Relaxed structures: Fm-3m Pt(111) on Pn-3m SiC2N4(111)

12 cells of Pt(111) on 1 of SiC2N4(111), with [11-2] along [10-1]; the film is strained by −2.6% and −2.6% in the plane and +3.7% along its normal. The learned potential PET-MAD placed the film on the substrate, for up to three pairs of terminations. DFT then relaxed up to 6 Å on each side of the interface, with the rest of the substrate held and the rest of the film rigid, and the same atoms of each slab alone.

The interface (20 C, 40 N, 72 Pt and 10 Si atoms), relaxed in r2SCAN+rVV10:
142
Lattice="9.3895 0 0 -4.6948 8.1316 0 0 0 44.8" pbc="T T F"
N 8.793 0.703 6.901
C 9.077 0.356 7.996
N -1.151 3.871 8.137
N 6.001 3.001 8.218
C 7.084 3.463 8.2
N 3.278 3.529 8.419
C 2.34 4.25 8.399
N 1.425 5.08 8.352
Si -0.212 5.194 8.373
N -0.926 6.671 8.374
N 4.189 0.91 8.53
C -0.659 7.87 8.474
Si 4.546 2.525 8.969
N -4.589 8.114 9.136
N 4.724 2.707 10.586
Si 0.005 -0.001 10.769
N -0.004 1.574 11.406
N -3.327 7.349 11.412
N 3.327 7.348 11.401
C 0 2.711 11.783
C 4.695 2.711 11.783
C -2.347 6.776 11.783
C 2.347 6.776 11.783
N 0 3.844 12.184
N -1.366 6.21 12.184
N 1.366 6.21 12.184
Si 0 5.421 12.742
N 4.695 2.711 12.985
N 0 5.421 14.415
Si 4.695 2.711 14.658
N 3.329 1.922 15.216
N 6.061 1.922 15.216
N 4.695 4.288 15.216
C 2.347 1.355 15.617
C 7.042 1.355 15.617
C 0 5.421 15.617
C 4.695 5.421 15.617
N 1.366 0.789 16.017
N 8.024 0.789 16.017
N 4.695 6.554 16.017
Si 0 0 16.575
N 0 5.421 16.819
N 0 0 18.248
Si 0 5.421 18.492
N -1.366 4.632 19.049
N 1.366 4.632 19.049
N 0 6.998 19.049
C 0 0 19.45
C 4.695 0 19.45
C -2.347 4.066 19.45
C 2.347 4.066 19.45
N 3.326 3.488 19.835
N 6.062 3.49 19.836
N 4.691 1.123 19.879
Si 4.694 2.715 20.41
N 9.377 0.007 20.649
N 4.68 2.818 22.089
Si 4.816 7.767 22.279
N -3.275 6.745 22.563
C -2.159 6.309 22.688
N 3.387 6.986 22.737
N 0.344 3.5 22.788
N -1.04 5.854 22.754
C 0.308 2.302 22.934
N 0.304 1.1 23.099
C 4.977 2.603 23.239
C 2.462 6.385 23.197
Si 0.029 4.919 23.711
N 1.543 5.795 23.747
N 5.262 2.385 24.403
Pt -0.582 4.493 25.853
Pt 4.082 1.751 26.02
Pt 6.485 3.143 25.957
Pt 1.743 0.41 26.051
Pt -0.57 1.756 26.082
Pt 1.764 3.119 26.086
Pt 4.109 4.504 26.146
Pt 1.778 5.848 26.056
Pt -2.942 5.856 26.057
Pt -0.596 7.199 26.078
Pt 4.129 7.199 26.104
Pt 6.472 0.408 26.163
Pt -1.769 3.757 28.293
Pt 2.983 1.082 28.372
Pt 0.578 5.104 28.396
Pt 7.644 1.047 28.498
Pt 0.591 2.408 28.475
Pt 5.312 2.427 28.463
Pt 2.939 3.767 28.492
Pt 5.293 5.133 28.495
Pt -1.749 6.471 28.461
Pt 2.917 6.46 28.465
Pt -4.082 7.839 28.486
Pt 0.589 7.826 28.498
Pt -0.576 4.39 30.736
Pt 1.788 0.335 30.798
Pt 6.473 0.335 30.837
Pt -0.566 1.685 30.825
Pt 4.12 1.682 30.798
Pt 1.772 3.041 30.825
Pt 6.481 3.048 30.81
Pt 4.128 4.394 30.837
Pt 1.77 5.748 30.819
Pt -2.91 5.752 30.823
Pt -0.571 7.1 30.819
Pt 4.127 7.106 30.808
Pt 3.064 0.802 33.18
Pt 7.759 0.802 33.18
Pt 0.717 2.158 33.18
Pt 5.411 2.158 33.18
Pt -1.631 3.513 33.18
Pt 3.064 3.513 33.18
Pt 0.717 4.868 33.18
Pt 5.411 4.868 33.18
Pt -1.631 6.223 33.18
Pt 3.064 6.223 33.18
Pt -3.978 7.579 33.18
Pt 0.717 7.579 33.18
Pt -0.067 0.798 35.519
Pt 4.628 0.798 35.519
Pt 2.28 2.154 35.519
Pt 6.975 2.154 35.519
Pt -0.067 3.509 35.519
Pt 4.628 3.509 35.519
Pt -2.414 4.864 35.519
Pt 2.28 4.864 35.519
Pt -0.067 6.219 35.519
Pt 4.628 6.219 35.519
Pt -2.414 7.575 35.519
Pt 2.28 7.575 35.519
Pt 1.495 0.8 37.9
Pt 6.189 0.8 37.9
Pt -0.853 2.155 37.9
Pt 3.842 2.155 37.9
Pt 1.495 3.51 37.9
Pt 6.189 3.51 37.9
Pt -0.853 4.866 37.9
Pt 3.842 4.866 37.9
Pt -3.2 6.221 37.9
Pt 1.495 6.221 37.9
Pt -0.853 7.576 37.9
Pt 3.842 7.576 37.9

The slab of Pn-3m SiC2N4(111) alone (20 C, 40 N and 10 Si atoms), relaxed in r2SCAN+rVV10:
70
Lattice="9.3895 0 0 -4.6948 8.1316 0 0 0 30.24" pbc="T T F"
N 8.793 0.703 6.771
C 9.077 0.356 7.866
N -1.151 3.871 8.006
N 6.001 3.001 8.087
C 7.084 3.463 8.07
N 1.425 5.08 8.222
Si -0.212 5.194 8.242
N -0.926 6.671 8.243
N 3.278 3.529 8.289
C 2.34 4.25 8.268
C -0.659 7.87 8.344
N 4.189 0.91 8.399
Si 4.546 2.525 8.839
N -4.589 8.114 9.005
N 4.724 2.707 10.456
Si 0.005 -0.001 10.639
N -0.004 1.574 11.276
N -3.327 7.349 11.281
N 3.327 7.348 11.271
C 0 2.711 11.653
C 4.695 2.711 11.653
C -2.347 6.776 11.653
C 2.347 6.776 11.653
N 0 3.844 12.054
N -1.366 6.21 12.054
N 1.366 6.21 12.054
Si 0 5.421 12.611
N 4.695 2.711 12.855
N 0 5.421 14.284
Si 4.695 2.711 14.528
N 3.329 1.922 15.086
N 6.061 1.922 15.086
N 4.695 4.288 15.086
C 2.347 1.355 15.486
C 7.042 1.355 15.486
C 0 5.421 15.486
C 4.695 5.421 15.486
N 1.366 0.789 15.887
N 8.024 0.789 15.887
N 4.695 6.554 15.887
Si 0 0 16.445
N 0 5.421 16.688
N 0 0 18.118
Si 0 5.421 18.361
N -1.366 4.632 18.919
N 1.366 4.632 18.919
N 0 6.998 18.919
C 0 0 19.32
C 4.695 0 19.32
C -2.347 4.066 19.32
C 2.347 4.066 19.32
N 3.337 3.446 19.584
N 6.066 3.457 19.653
N 4.71 1.097 19.81
Si 4.683 2.723 20.337
N 4.698 8.061 20.524
N 4.613 2.879 21.991
Si 0.011 0.293 22.133
N 0.276 1.962 22.34
C 0.383 3.138 22.33
N 0.566 4.348 22.34
C 4.386 4.081 22.404
Si 0.012 5.849 22.569
N 1.035 7.093 22.737
N 4.17 5.179 22.792
N -1.586 6.083 22.778
C -2.499 6.898 22.836
C 2.167 7.551 22.769
N -3.388 7.679 22.937
N 3.205 8.124 22.857

The strained slab of Fm-3m Pt(111) alone (72 Pt atoms), relaxed in r2SCAN+rVV10:
72
Lattice="9.3895 0 0 -4.6948 8.1316 0 0 0 25.6" pbc="T T F"
Pt 1.542 0.76 6.913
Pt 6.237 0.76 6.913
Pt -0.805 2.116 6.913
Pt 3.89 2.116 6.913
Pt 1.542 3.471 6.913
Pt 6.237 3.471 6.913
Pt -0.805 4.826 6.912
Pt 3.89 4.826 6.912
Pt -3.152 6.181 6.913
Pt 1.542 6.181 6.912
Pt -0.805 7.537 6.913
Pt 3.89 7.537 6.913
Pt 2.899 1.109 9.29
Pt 7.594 1.11 9.29
Pt 0.551 2.465 9.29
Pt 5.246 2.465 9.29
Pt -1.796 3.82 9.29
Pt 2.899 3.82 9.29
Pt 0.552 5.175 9.289
Pt 5.246 5.175 9.29
Pt -1.796 6.53 9.29
Pt 2.899 6.53 9.289
Pt -4.143 7.886 9.289
Pt 0.552 7.886 9.29
Pt 1.789 0.322 11.642
Pt 6.484 0.322 11.642
Pt -0.558 1.677 11.642
Pt 4.137 1.677 11.642
Pt 1.789 3.033 11.642
Pt 6.484 3.033 11.642
Pt -0.558 4.388 11.642
Pt 4.137 4.388 11.642
Pt -2.905 5.743 11.642
Pt 1.79 5.743 11.642
Pt -0.558 7.098 11.642
Pt 4.137 7.098 11.642
Pt 3.061 0.824 14.009
Pt 7.756 0.824 14.009
Pt 0.714 2.18 14.009
Pt 5.408 2.18 14.009
Pt -1.634 3.535 14.009
Pt 3.061 3.535 14.009
Pt 0.714 4.89 14.009
Pt 5.408 4.89 14.009
Pt -1.634 6.245 14.009
Pt 3.061 6.245 14.009
Pt -3.981 7.601 14.009
Pt 0.714 7.601 14.009
Pt -0.07 0.82 16.347
Pt 4.625 0.82 16.347
Pt 2.277 2.176 16.347
Pt 6.972 2.176 16.347
Pt -0.07 3.531 16.347
Pt 4.625 3.531 16.347
Pt -2.417 4.886 16.347
Pt 2.277 4.886 16.347
Pt -0.07 6.241 16.347
Pt 4.625 6.241 16.347
Pt -2.417 7.597 16.347
Pt 2.277 7.597 16.347
Pt 1.492 0.822 18.729
Pt 6.186 0.822 18.729
Pt -0.856 2.177 18.729
Pt 3.839 2.177 18.729
Pt 1.492 3.533 18.729
Pt 6.186 3.533 18.729
Pt -0.856 4.888 18.729
Pt 3.839 4.888 18.729
Pt -3.203 6.243 18.729
Pt 1.492 6.243 18.729
Pt -0.856 7.598 18.729
Pt 3.839 7.598 18.729
